Relaxed crystal structures

HgCdO2 (R-3m), relaxed in r2SCAN:
{"group": "R-3m", "cell": {"a": 3.492, "c": 18.674}, "sites": [["Hg", "3a", 0, 0, 0], ["Cd", "3b", 0, 0, 0.5], ["O", "6c", 0, 0, 0.1057]]}
